Relaxed structures from a DFT study of La in place of Zn at the 180° domain wall on (21-30) in wurtzite ZnO

They can include metastable forms and reference structures, such as a clean host or a free molecule. Learned potentials proposed many of the starting structures, and made any amorphous part.

The defect with the wall at one place (LaO108Zn107, charge +1), relaxed in r2SCAN+rVV10:
216
Lattice="10.3901 0 0 0 8.5351 0 -0.0003 3.0373 28.6637" pbc="T T T"
O 2.838 0.239 0.395
O 8.03 0.245 0.413
Zn 4.865 0.253 0.42
Zn 10.055 0.255 0.446
Zn 2.272 2.046 0.773
O 0.246 2.063 0.767
O 5.432 2.063 0.76
Zn 7.458 2.051 0.78
O 2.836 5.735 1.467
Zn 4.86 5.739 1.49
O 8.03 5.739 1.477
Zn 10.053 5.742 1.503
O 0.267 7.558 1.816
Zn 2.237 7.556 1.798
O 5.455 7.561 1.803
Zn 7.425 7.557 1.806
O 2.859 2.683 2.509
Zn 4.828 2.683 2.511
O 8.055 2.686 2.514
Zn 10.024 2.684 2.514
O 0.265 4.504 2.866
Zn 2.234 4.509 2.857
O 5.457 4.505 2.861
Zn 7.426 4.51 2.861
O 2.858 8.173 3.557
Zn 4.825 8.175 3.568
O 8.053 8.175 3.562
Zn 10.02 8.176 3.574
O 0.262 1.463 3.915
Zn 2.231 1.46 3.917
O 5.456 1.463 3.914
Zn 7.425 1.462 3.919
O 2.859 5.12 4.614
Zn 4.827 5.119 4.621
O 8.054 5.121 4.617
Zn 10.022 5.119 4.622
O 0.264 6.944 4.958
Zn 2.234 6.947 4.958
O 5.456 6.946 4.959
Zn 7.426 6.947 4.958
O 2.859 2.071 5.674
Zn 4.83 2.071 5.674
O 8.055 2.073 5.674
Zn 10.025 2.071 5.673
O 0.263 3.897 6.015
Zn 2.23 3.899 6.011
O 5.456 3.898 6.018
Zn 7.424 3.899 6.011
O 2.858 7.556 6.719
Zn 4.826 7.559 6.713
O 8.053 7.558 6.716
Zn 10.022 7.56 6.707
O 0.26 0.845 7.073
Zn 2.228 0.844 7.067
O 5.455 0.846 7.076
Zn 7.423 0.845 7.065
O 2.861 4.514 7.772
Zn 4.829 4.509 7.774
O 8.054 4.515 7.771
Zn 10.024 4.509 7.769
O 0.264 6.333 8.107
Zn 2.232 6.336 8.121
O 5.453 6.335 8.121
Zn 7.421 6.336 8.114
O 2.859 1.455 8.833
Zn 4.83 1.461 8.833
O 8.054 1.46 8.829
Zn 10.025 1.462 8.829
O 0.244 3.278 9.148
Zn 2.267 3.278 9.14
Zn 7.453 3.28 9.137
O 5.429 3.282 9.163
Zn 10.051 6.982 9.829
O 2.836 6.955 9.873
Zn 4.863 6.973 9.855
O 8.026 6.966 9.859
O 0.243 8.777 10.227
Zn 2.269 8.765 10.218
O 5.428 8.779 10.239
Zn 7.454 8.771 10.212
Zn 0.268 3.9 10.993
O 2.298 3.889 11.017
Zn 5.464 3.903 11.012
O 7.49 3.893 11.01
Zn 8.062 5.701 11.345
O 10.09 5.71 11.328
Zn 2.877 5.693 11.364
O 4.9 5.714 11.371
Zn 0.277 9.391 12.078
O 2.304 9.385 12.093
Zn 5.475 9.395 12.09
O 7.499 9.39 12.083
Zn 2.912 2.67 12.394
O 4.883 2.683 12.427
Zn 8.102 2.674 12.385
O 10.074 2.675 12.396
Zn 0.34 6.346 13.028
O 2.305 6.338 13.127
Zn 5.517 6.34 13.094
O 7.484 6.339 13.1
Zn 8.115 8.158 13.442
O 10.088 8.144 13.464
Zn 2.931 8.164 13.459
O 4.898 8.162 13.488
Zn 0.339 3.288 14.127
O 2.307 3.29 14.185
Zn 5.536 3.299 14.166
O 7.504 3.296 14.174
O 10.107 5.123 14.44
Zn 2.939 5.114 14.512
O 4.904 5.123 14.53
Zn 8.139 5.121 14.477
Zn 0.359 8.739 15.192
Zn 5.55 8.777 15.222
O 7.518 8.765 15.226
O 2.323 8.767 15.251
O 10.112 2.024 15.513
Zn 8.14 2.058 15.54
Zn 2.954 2.063 15.559
O 4.919 2.071 15.584
Zn 0.376 5.761 16.133
Zn 5.563 5.766 16.244
O 7.527 5.769 16.242
O 2.34 5.719 16.318
Zn 2.955 7.561 16.649
Zn 8.177 7.574 16.624
O 4.922 7.571 16.654
O 10.159 7.557 16.681
Zn 0.393 2.647 17.207
Zn 5.565 2.648 17.331
O 7.53 2.645 17.327
O 2.356 2.707 17.352
O 10.04 4.45 17.411
Zn 3.114 4.5 17.647
Zn 8.06 4.49 17.59
O 5.068 4.521 17.701
O 2.348 8.161 18.437
Zn 5.584 8.2 18.379
O 7.552 8.205 18.378
Zn 0.381 8.316 18.384
Zn 2.96 10.013 18.764
O 4.926 10.007 18.768
Zn 8.192 10.026 18.756
O 10.171 10.14 18.767
La 0.323 5.131 19.453
O 2.62 5.12 19.466
Zn 5.672 5.124 19.47
O 7.726 5.122 19.465
Zn 3.116 7.003 19.834
O 5.072 6.963 19.828
Zn 8.071 7.056 19.852
O 10.056 7.258 19.883
O 2.352 10.627 20.535
Zn 5.575 10.565 20.532
O 7.543 10.554 20.528
Zn 0.382 10.521 20.61
Zn 3.112 3.87 20.924
O 5.068 3.902 20.886
Zn 8.067 3.841 20.968
O 10.048 3.746 21.102
O 2.355 7.544 21.562
Zn 5.567 7.568 21.645
O 7.532 7.559 21.641
Zn 0.389 7.618 21.69
Zn 2.959 9.388 21.964
O 4.925 9.393 21.953
Zn 8.159 9.388 21.994
O 10.126 9.398 22.041
O 2.345 4.495 22.617
Zn 5.563 4.519 22.702
O 7.527 4.513 22.697
Zn 0.38 4.462 22.793
Zn 2.951 6.331 23.014
O 4.917 6.338 23.01
Zn 8.172 6.332 23.039
O 10.151 6.313 22.996
O 2.328 9.99 23.709
Zn 5.541 9.998 23.736
O 7.511 9.999 23.728
Zn 0.36 10.004 23.805
Zn 2.95 3.284 24.076
O 4.913 3.291 24.065
Zn 8.143 3.281 24.111
O 10.108 3.276 24.159
Zn 0.344 6.94 24.797
O 2.311 6.937 24.751
Zn 5.546 6.948 24.785
O 7.516 6.94 24.771
Zn 2.946 8.76 25.13
O 4.911 8.77 25.117
Zn 8.13 8.768 25.143
O 10.099 8.753 25.147
O 2.308 3.901 25.812
O 7.489 3.902 25.84
Zn 0.342 3.904 25.918
Zn 5.521 3.899 25.851
Zn 2.931 5.726 26.19
O 4.898 5.727 26.168
Zn 8.119 5.723 26.206
O 10.089 5.729 26.185
Zn 0.32 9.381 26.925
O 2.291 9.374 26.868
Zn 5.514 9.386 26.904
O 7.485 9.38 26.884
Zn 2.887 11.195 27.207
O 4.908 11.204 27.213
Zn 8.076 11.199 27.227
O 10.103 11.194 27.248
O 2.305 6.341 27.917
O 7.497 6.346 27.93
Zn 0.277 6.364 27.943
Zn 5.47 6.36 27.93
Zn 2.873 8.15 28.281
O 4.899 8.166 28.28
Zn 8.065 8.154 28.291
O 10.093 8.164 28.298

The defect with the wall at one place (LaO108Zn107, charge +1), relaxed in r2SCAN+rVV10:
216
Lattice="10.3901 0 0 0 8.5351 0 -0.0003 3.0373 28.6637" pbc="T T T"
O 2.894 0.242 0.376
O 8.086 0.238 0.384
Zn 10.116 0.249 0.359
Zn 4.92 0.251 0.379
Zn 2.322 2.049 0.712
Zn 7.507 2.042 0.73
O 0.294 2.059 0.695
O 5.484 2.062 0.737
O 2.885 5.739 1.449
Zn 10.107 5.739 1.444
Zn 4.909 5.744 1.456
O 8.08 5.734 1.459
O 0.311 7.559 1.762
Zn 2.282 7.558 1.752
O 5.501 7.566 1.794
Zn 7.472 7.554 1.76
Zn 10.045 2.694 2.395
O 2.9 2.688 2.466
Zn 4.867 2.689 2.46
O 8.079 2.686 2.493
O 0.297 4.493 2.83
Zn 2.27 4.507 2.808
Zn 7.453 4.513 2.825
O 5.486 4.51 2.854
O 2.881 8.179 3.54
Zn 4.849 8.182 3.532
Zn 10.046 8.172 3.494
O 8.078 8.173 3.551
O 0.278 1.472 3.807
Zn 2.246 1.47 3.844
O 5.481 1.472 3.897
Zn 7.446 1.462 3.879
O 2.867 5.114 4.592
Zn 4.836 5.125 4.589
O 8.062 5.115 4.617
Zn 10.027 5.087 4.559
O 0.274 6.907 4.88
Zn 2.245 6.942 4.907
Zn 7.432 6.946 4.926
O 5.466 6.954 4.95
Zn 10.01 2.11 5.501
O 2.86 2.117 5.609
Zn 4.823 2.114 5.611
O 8.045 2.067 5.684
O 0.227 3.906 6.047
Zn 2.209 3.923 5.99
O 5.464 3.92 6.021
Zn 7.431 3.909 6.016
Zn 9.993 7.53 6.574
O 2.857 7.529 6.694
Zn 4.821 7.532 6.697
O 8.03 7.59 6.718
O 0.346 0.798 6.779
Zn 2.326 0.839 6.958
Zn 7.273 0.848 7.014
O 5.319 0.869 7.068
Zn 4.803 4.547 7.745
O 2.835 4.553 7.745
O 8.039 4.509 7.803
Zn 10.005 4.664 7.751
Zn 2.195 6.373 8.123
O 5.46 6.354 8.134
Zn 7.427 6.361 8.131
O 0.215 6.487 8.134
O 2.661 1.469 8.832
Zn 4.716 1.471 8.838
O 7.767 1.467 8.833
La 10.065 1.478 8.822
O 5.316 3.311 9.195
Zn 7.271 3.35 9.2
Zn 2.316 3.403 9.219
O 0.331 3.606 9.25
O 2.844 6.901 9.895
Zn 4.812 6.912 9.899
O 8.035 6.973 9.902
Zn 10.005 6.867 9.977
Zn 2.32 8.722 10.335
O 5.319 8.784 10.253
Zn 7.275 8.752 10.291
O 0.339 8.626 10.471
O 8.032 3.89 10.929
O 2.855 3.905 11.008
Zn 4.819 3.914 11.012
Zn 9.998 3.965 11.057
O 5.462 5.739 11.32
Zn 7.427 5.734 11.331
O 0.261 5.744 11.408
Zn 2.228 5.734 11.361
O 8.042 9.376 11.984
O 2.86 9.394 12.065
Zn 4.824 9.4 12.069
Zn 10.007 9.342 12.161
O 0.236 2.659 12.362
Zn 2.215 2.679 12.406
O 5.47 2.685 12.377
Zn 7.435 2.678 12.38
O 2.876 6.345 13.095
Zn 4.846 6.345 13.103
O 8.059 6.336 13.077
Zn 10.027 6.35 13.173
O 5.474 8.172 13.432
Zn 7.436 8.165 13.443
O 0.278 8.157 13.527
Zn 2.244 8.163 13.478
O 2.87 3.286 14.138
O 8.075 3.283 14.118
Zn 4.84 3.294 14.152
Zn 10.042 3.286 14.164
O 0.287 5.099 14.514
Zn 2.256 5.114 14.51
O 5.475 5.116 14.484
Zn 7.44 5.106 14.497
O 2.896 8.783 15.208
Zn 4.864 8.78 15.218
O 8.077 8.783 15.18
Zn 10.044 8.785 15.286
O 5.487 2.074 15.535
O 0.296 2.075 15.552
Zn 2.267 2.069 15.573
Zn 7.454 2.073 15.557
O 8.094 5.721 16.235
O 2.9 5.726 16.251
Zn 4.871 5.732 16.271
Zn 10.066 5.727 16.292
O 0.282 7.54 16.616
Zn 2.309 7.545 16.594
Zn 7.498 7.541 16.574
O 5.477 7.55 16.58
O 2.888 2.693 17.297
Zn 4.914 2.707 17.296
O 8.08 2.688 17.284
Zn 10.108 2.711 17.31
O 5.486 4.512 17.647
Zn 7.512 4.497 17.648
O 0.292 4.51 17.665
Zn 2.319 4.5 17.658
O 2.354 8.165 18.444
O 7.547 8.158 18.426
Zn 0.33 8.174 18.477
Zn 5.52 8.172 18.45
Zn 2.927 9.97 18.811
O 4.953 9.982 18.791
Zn 8.113 9.965 18.803
O 10.139 9.982 18.798
Zn 0.332 5.126 19.534
O 2.354 5.124 19.507
Zn 5.525 5.123 19.521
O 7.548 5.119 19.498
Zn 2.96 6.941 19.837
O 4.93 6.945 19.834
Zn 8.147 6.94 19.829
O 10.118 6.942 19.847
Zn 0.36 10.604 20.545
O 2.329 10.606 20.544
Zn 5.556 10.603 20.541
O 7.525 10.603 20.539
Zn 2.958 3.894 20.891
O 4.927 3.89 20.892
Zn 8.15 3.894 20.887
O 10.119 3.888 20.896
Zn 0.364 7.561 21.604
O 2.331 7.56 21.592
Zn 5.559 7.56 21.598
O 7.525 7.558 21.588
O 4.928 9.383 21.945
Zn 8.153 9.38 21.948
O 10.122 9.383 21.946
Zn 2.959 9.382 21.95
O 2.33 4.506 22.647
O 7.524 4.505 22.645
Zn 0.362 4.505 22.652
Zn 5.557 4.504 22.651
Zn 2.958 6.332 22.989
O 4.928 6.331 22.99
Zn 8.15 6.332 22.988
O 10.12 6.329 22.989
Zn 0.358 9.992 23.704
O 2.329 9.993 23.705
Zn 5.554 9.991 23.704
O 7.524 9.992 23.704
Zn 2.96 3.284 24.041
O 4.927 3.283 24.048
Zn 8.154 3.284 24.041
O 10.121 3.282 24.046
Zn 0.362 6.945 24.738
O 2.331 6.943 24.746
Zn 5.557 6.945 24.743
O 7.525 6.942 24.749
Zn 2.961 8.765 25.095
O 4.929 8.767 25.106
Zn 8.156 8.764 25.097
O 10.123 8.765 25.103
Zn 0.36 3.895 25.799
O 2.329 3.901 25.801
Zn 5.554 3.895 25.804
O 7.523 3.899 25.802
Zn 2.962 5.722 26.144
O 10.12 5.719 26.138
O 4.93 5.721 26.151
Zn 8.151 5.722 26.152
Zn 0.358 9.382 26.859
O 2.33 9.381 26.86
Zn 5.554 9.382 26.863
O 7.524 9.376 26.863
Zn 2.931 11.201 27.167
O 4.954 11.202 27.193
Zn 8.117 11.199 27.17
O 10.139 11.199 27.178
O 7.547 6.341 27.903
Zn 0.333 6.367 27.859
O 2.357 6.352 27.89
Zn 5.521 6.359 27.885
Zn 2.929 8.157 28.242
Zn 8.115 8.151 28.248
O 4.955 8.165 28.269
O 10.141 8.163 28.258

The defect with the wall at one place (LaO108Zn107, charge +1), relaxed in r2SCAN+rVV10:
216
Lattice="10.3901 0 0 0 8.5351 0 -0.0003 3.0373 28.6637" pbc="T T T"
O 2.866 0.244 0.388
O 8.062 0.245 0.391
Zn 4.893 0.252 0.395
Zn 10.088 0.253 0.395
O 0.272 2.059 0.746
O 5.463 2.06 0.749
Zn 7.489 2.049 0.754
Zn 2.298 2.05 0.753
O 2.868 5.739 1.458
Zn 4.892 5.739 1.465
O 8.062 5.74 1.458
Zn 10.086 5.741 1.461
O 0.294 7.56 1.785
Zn 2.265 7.558 1.776
O 5.486 7.561 1.789
Zn 7.458 7.557 1.775
O 2.889 2.685 2.498
Zn 4.858 2.683 2.486
O 8.083 2.685 2.498
Zn 10.052 2.683 2.481
O 0.295 4.504 2.834
Zn 2.264 4.511 2.833
O 5.486 4.505 2.846
Zn 7.455 4.511 2.829
O 2.887 8.172 3.547
Zn 4.854 8.174 3.542
O 8.081 8.173 3.546
Zn 10.049 8.173 3.535
O 0.291 1.459 3.888
Zn 2.259 1.46 3.893
O 5.484 1.462 3.901
Zn 7.452 1.459 3.891
O 2.887 5.123 4.601
Zn 4.853 5.123 4.592
O 8.08 5.125 4.596
Zn 10.048 5.126 4.574
O 0.289 6.947 4.94
Zn 2.26 6.949 4.938
Zn 7.452 6.95 4.936
O 5.482 6.948 4.951
Zn 4.855 2.068 5.649
Zn 10.051 2.066 5.633
O 2.885 2.069 5.662
O 8.08 2.071 5.659
O 0.291 3.893 5.964
Zn 2.258 3.898 5.984
O 5.479 3.897 5.998
Zn 7.445 3.897 5.971
O 2.881 7.557 6.713
Zn 4.85 7.56 6.694
O 8.076 7.556 6.709
Zn 10.046 7.558 6.682
O 0.281 0.844 7.046
Zn 2.248 0.845 7.044
Zn 7.451 0.845 7.042
O 5.483 0.846 7.063
Zn 4.853 4.513 7.74
O 8.071 4.515 7.743
Zn 10.037 4.51 7.69
O 2.886 4.515 7.755
O 0.282 6.319 8.091
Zn 2.25 6.333 8.1
O 5.474 6.337 8.119
Zn 7.442 6.335 8.097
O 2.89 1.457 8.819
Zn 4.86 1.461 8.81
O 8.07 1.463 8.827
Zn 10.042 1.466 8.791
O 0.286 3.285 9.067
Zn 2.308 3.28 9.121
O 5.44 3.287 9.148
Zn 7.463 3.287 9.101
Zn 10.073 6.948 9.812
Zn 4.862 6.962 9.842
O 2.839 6.936 9.873
O 8.06 6.955 9.853
O 0.291 8.743 10.149
Zn 2.316 8.761 10.192
O 5.435 8.77 10.226
Zn 7.462 8.755 10.185
Zn 0.265 3.966 10.859
O 2.3 3.879 11.028
Zn 5.483 3.944 10.977
O 7.5 3.945 10.969
Zn 2.867 5.698 11.381
O 4.892 5.729 11.387
Zn 8.086 5.731 11.369
O 10.132 5.742 11.407
Zn 0.283 9.358 11.962
O 9.985 2.627 12.111
O 2.319 9.411 12.078
Zn 5.488 9.36 12.083
O 7.504 9.353 12.07
Zn 3.059 2.661 12.343
Zn 8.009 2.658 12.298
O 5.017 2.692 12.419
Zn 5.536 6.372 13.094
O 7.504 6.379 13.107
Zn 0.341 6.492 13.101
O 2.306 6.33 13.155
Zn 2.913 8.186 13.473
O 4.881 8.175 13.498
Zn 8.144 8.196 13.485
O 10.125 8.307 13.503
La 0.286 3.308 14.157
O 2.581 3.289 14.179
Zn 5.635 3.297 14.189
O 7.689 3.293 14.183
O 5.037 5.134 14.55
Zn 3.082 5.169 14.551
Zn 8.036 5.222 14.575
O 10.021 5.43 14.603
Zn 0.358 8.699 15.339
Zn 5.543 8.738 15.258
O 7.51 8.727 15.259
O 2.323 8.795 15.255
Zn 3.078 2.043 15.638
O 5.036 2.076 15.605
Zn 8.04 2.015 15.687
O 10.025 1.927 15.817
O 2.33 5.714 16.281
Zn 5.542 5.738 16.365
O 7.507 5.73 16.364
Zn 0.364 5.789 16.407
Zn 2.937 7.558 16.682
O 4.902 7.562 16.676
Zn 8.136 7.558 16.717
O 10.103 7.569 16.762
O 2.328 2.665 17.34
Zn 5.543 2.689 17.422
O 7.507 2.683 17.42
Zn 0.362 2.636 17.511
Zn 2.934 4.503 17.732
O 4.899 4.509 17.732
O 10.133 4.486 17.716
Zn 8.154 4.503 17.759
O 2.315 8.162 18.429
Zn 0.348 8.176 18.522
Zn 5.528 8.169 18.453
O 7.497 8.172 18.45
Zn 2.937 9.991 18.803
O 4.902 9.996 18.79
Zn 8.129 9.989 18.837
O 10.097 9.983 18.879
Zn 0.336 5.111 19.517
O 2.304 5.113 19.471
Zn 5.537 5.118 19.505
O 7.509 5.115 19.493
O 4.905 6.943 19.838
Zn 2.937 6.938 19.853
Zn 8.122 6.945 19.866
O 10.093 6.926 19.866
O 2.31 10.606 20.543
Zn 0.343 10.609 20.632
Zn 5.523 10.604 20.569
O 7.492 10.606 20.57
Zn 2.935 3.902 20.902
O 4.902 3.899 20.89
Zn 8.122 3.897 20.918
O 10.094 3.9 20.905
Zn 0.331 7.548 21.633
O 2.301 7.554 21.592
Zn 5.525 7.554 21.613
O 7.494 7.556 21.607
Zn 2.929 9.379 21.965
O 4.897 9.379 21.953
Zn 8.12 9.379 21.979
O 10.09 9.369 21.985
O 2.301 4.508 22.645
Zn 0.331 4.51 22.676
Zn 5.525 4.507 22.663
O 7.493 4.51 22.659
Zn 2.928 6.335 23.013
O 4.896 6.332 23.002
Zn 8.121 6.334 23.021
O 10.09 6.329 23.018
Zn 0.331 9.99 23.746
O 2.301 9.992 23.71
Zn 5.522 9.992 23.724
O 7.492 9.994 23.723
Zn 2.929 3.286 24.056
O 4.896 3.285 24.052
Zn 8.123 3.285 24.064
O 10.092 3.284 24.058
Zn 0.332 6.944 24.778
O 2.3 6.943 24.76
Zn 5.525 6.944 24.767
O 7.493 6.943 24.767
Zn 2.931 8.767 25.117
O 4.897 8.767 25.114
Zn 8.124 8.766 25.124
O 10.091 8.764 25.127
Zn 0.328 3.895 25.825
O 2.298 3.9 25.806
Zn 5.522 3.895 25.82
O 7.492 3.901 25.812
Zn 2.928 5.721 26.173
O 4.896 5.719 26.162
Zn 8.122 5.721 26.177
O 10.091 5.717 26.168
Zn 0.329 9.386 26.891
O 2.3 9.382 26.87
Zn 5.521 9.384 26.883
O 7.491 9.382 26.875
Zn 2.895 11.204 27.189
O 4.919 11.204 27.198
Zn 8.088 11.203 27.192
O 10.113 11.203 27.2
O 2.323 6.345 27.911
O 7.515 6.345 27.914
Zn 0.297 6.355 27.908
Zn 5.489 6.354 27.906
Zn 2.894 8.154 28.262
O 4.92 8.161 28.269
Zn 8.086 8.153 28.262
O 10.113 8.159 28.268

The defect with the wall at one place (LaO108Zn107, charge +1), relaxed in r2SCAN+rVV10:
216
Lattice="10.3901 0 0 0 8.5351 0 -0.0003 3.0373 28.6637" pbc="T T T"
O 2.869 0.241 0.39
Zn 4.896 0.25 0.395
O 8.064 0.243 0.39
Zn 10.091 0.25 0.397
Zn 7.492 2.048 0.75
O 0.274 2.056 0.745
O 5.465 2.058 0.746
Zn 2.3 2.047 0.752
O 2.87 5.736 1.46
Zn 4.894 5.738 1.466
O 8.064 5.738 1.457
Zn 10.089 5.738 1.464
O 0.296 7.557 1.787
Zn 2.267 7.554 1.778
O 5.489 7.559 1.789
Zn 7.46 7.555 1.774
O 2.891 2.685 2.496
Zn 4.859 2.683 2.482
O 8.086 2.686 2.493
Zn 10.055 2.683 2.479
O 0.297 4.503 2.839
Zn 2.266 4.51 2.837
O 5.489 4.505 2.848
Zn 7.458 4.51 2.829
O 2.888 8.169 3.55
Zn 4.855 8.173 3.542
O 8.084 8.172 3.544
Zn 10.052 8.17 3.539
O 0.293 1.457 3.885
Zn 2.26 1.459 3.888
O 5.486 1.462 3.894
Zn 7.454 1.459 3.883
O 2.888 5.122 4.607
Zn 4.854 5.125 4.592
O 8.083 5.126 4.595
Zn 10.05 5.126 4.58
O 0.291 6.947 4.948
Zn 2.262 6.949 4.944
Zn 7.455 6.951 4.934
O 5.484 6.95 4.952
Zn 4.856 2.071 5.639
O 8.08 2.075 5.649
Zn 10.049 2.066 5.627
O 2.888 2.07 5.654
O 0.293 3.89 5.971
Zn 2.261 3.895 5.993
O 5.479 3.899 6.001
Zn 7.447 3.901 5.973
O 2.882 7.557 6.721
Zn 4.853 7.562 6.697
O 8.079 7.562 6.706
Zn 10.05 7.557 6.694
O 0.283 0.849 7.042
Zn 2.25 0.852 7.04
Zn 7.451 0.852 7.033
O 5.483 0.853 7.057
Zn 4.836 4.521 7.733
O 8.077 4.517 7.74
Zn 10.044 4.51 7.693
O 2.872 4.504 7.77
O 0.279 6.321 8.104
Zn 2.246 6.329 8.099
O 5.472 6.339 8.118
Zn 7.44 6.336 8.083
O 2.877 1.468 8.813
Zn 4.844 1.469 8.795
O 8.078 1.476 8.81
Zn 10.05 1.462 8.787
O 0.288 3.296 9.115
Zn 7.42 3.293 9.105
Zn 2.259 3.292 9.18
O 5.459 3.295 9.151
O 2.861 6.918 9.893
Zn 10.048 6.921 9.852
Zn 4.832 6.957 9.858
O 8.079 6.958 9.855
O 0.292 8.73 10.138
Zn 2.314 8.757 10.172
O 5.432 8.779 10.203
Zn 7.459 8.771 10.156
Zn 9.972 3.986 10.758
O 2.892 3.889 10.943
Zn 4.93 3.957 10.884
O 7.964 3.963 10.873
Zn 7.446 5.781 11.249
O 0.242 5.726 11.323
Zn 2.289 5.691 11.283
O 5.424 5.773 11.296
Zn 0.284 9.355 11.948
O 7.506 9.354 12.047
O 2.324 9.395 12.065
Zn 5.49 9.359 12.06
O 10 2.604 12.151
Zn 7.946 2.663 12.312
Zn 3.078 2.602 12.402
O 5.088 2.697 12.417
Zn 5.497 6.388 13.144
O 7.52 6.391 13.116
Zn 0.295 6.495 13.124
O 2.314 6.322 13.163
Zn 2.9 8.166 13.468
O 4.871 8.194 13.492
Zn 8.141 8.202 13.469
O 10.123 8.311 13.499
La 0.278 3.31 14.158
O 2.581 3.277 14.18
Zn 5.635 3.302 14.192
O 7.687 3.299 14.185
Zn 3.067 5.163 14.544
O 5.023 5.133 14.559
Zn 8.027 5.231 14.567
O 10.01 5.433 14.61
O 7.506 8.734 15.249
Zn 0.353 8.703 15.337
Zn 5.541 8.749 15.256
O 2.319 8.793 15.251
Zn 3.074 2.034 15.649
O 5.031 2.083 15.61
Zn 8.039 2.016 15.688
O 10.02 1.926 15.822
O 2.326 5.709 16.282
Zn 5.537 5.741 16.373
O 7.5 5.731 16.362
Zn 0.361 5.791 16.412
Zn 2.932 7.554 16.677
O 4.897 7.567 16.67
Zn 8.13 7.561 16.706
O 10.098 7.571 16.759
O 2.323 2.664 17.345
Zn 5.54 2.692 17.426
O 7.504 2.686 17.421
Zn 0.357 2.636 17.512
Zn 2.93 4.502 17.734
O 4.895 4.511 17.736
O 10.129 4.487 17.718
Zn 8.15 4.506 17.757
O 2.312 8.161 18.425
Zn 5.526 8.171 18.45
O 7.495 8.172 18.444
Zn 0.345 8.177 18.519
Zn 2.934 9.988 18.805
O 4.898 9.996 18.791
Zn 8.126 9.989 18.836
O 10.094 9.983 18.881
Zn 0.333 5.111 19.518
O 2.302 5.113 19.474
Zn 5.536 5.119 19.508
O 7.507 5.116 19.493
O 4.903 6.944 19.836
Zn 2.935 6.938 19.852
Zn 8.12 6.946 19.862
O 10.091 6.927 19.865
O 2.309 10.605 20.545
Zn 0.342 10.608 20.634
Zn 5.522 10.603 20.57
O 7.49 10.605 20.569
Zn 2.933 3.901 20.903
O 4.901 3.898 20.891
Zn 8.121 3.897 20.917
O 10.093 3.899 20.906
Zn 0.331 7.548 21.632
O 2.301 7.553 21.591
Zn 5.525 7.554 21.611
O 7.494 7.555 21.604
Zn 2.929 9.377 21.966
O 4.897 9.378 21.954
Zn 8.12 9.379 21.978
O 10.09 9.367 21.986
O 2.301 4.507 22.646
Zn 0.332 4.509 22.676
Zn 5.525 4.506 22.664
O 7.494 4.509 22.658
Zn 2.928 6.333 23.012
O 4.897 6.332 23
Zn 8.121 6.334 23.018
O 10.091 6.329 23.017
Zn 0.332 9.988 23.747
O 2.302 9.991 23.712
Zn 5.523 9.99 23.724
O 7.493 9.992 23.722
Zn 2.93 3.284 24.057
O 4.897 3.284 24.052
Zn 8.125 3.284 24.063
O 10.094 3.282 24.059
Zn 0.333 6.943 24.777
O 2.302 6.941 24.759
Zn 5.526 6.943 24.765
O 7.495 6.942 24.765
Zn 2.933 8.764 25.118
O 4.899 8.765 25.114
Zn 8.125 8.764 25.123
O 10.093 8.762 25.128
Zn 0.331 3.893 25.826
O 2.3 3.898 25.807
Zn 5.525 3.893 25.82
O 7.494 3.898 25.812
Zn 2.93 5.719 26.172
O 4.899 5.717 26.16
Zn 8.124 5.719 26.174
O 10.093 5.715 26.167
Zn 0.332 9.383 26.892
O 2.302 9.379 26.872
Zn 5.523 9.383 26.883
O 7.494 9.38 26.875
Zn 2.897 11.202 27.19
O 4.921 11.202 27.198
Zn 8.092 11.201 27.192
O 10.116 11.201 27.201
O 2.326 6.343 27.91
O 7.518 6.344 27.911
Zn 0.299 6.353 27.907
Zn 5.491 6.353 27.904
Zn 2.896 8.151 28.264
O 4.922 8.159 28.269
Zn 8.09 8.151 28.262
O 10.116 8.156 28.27
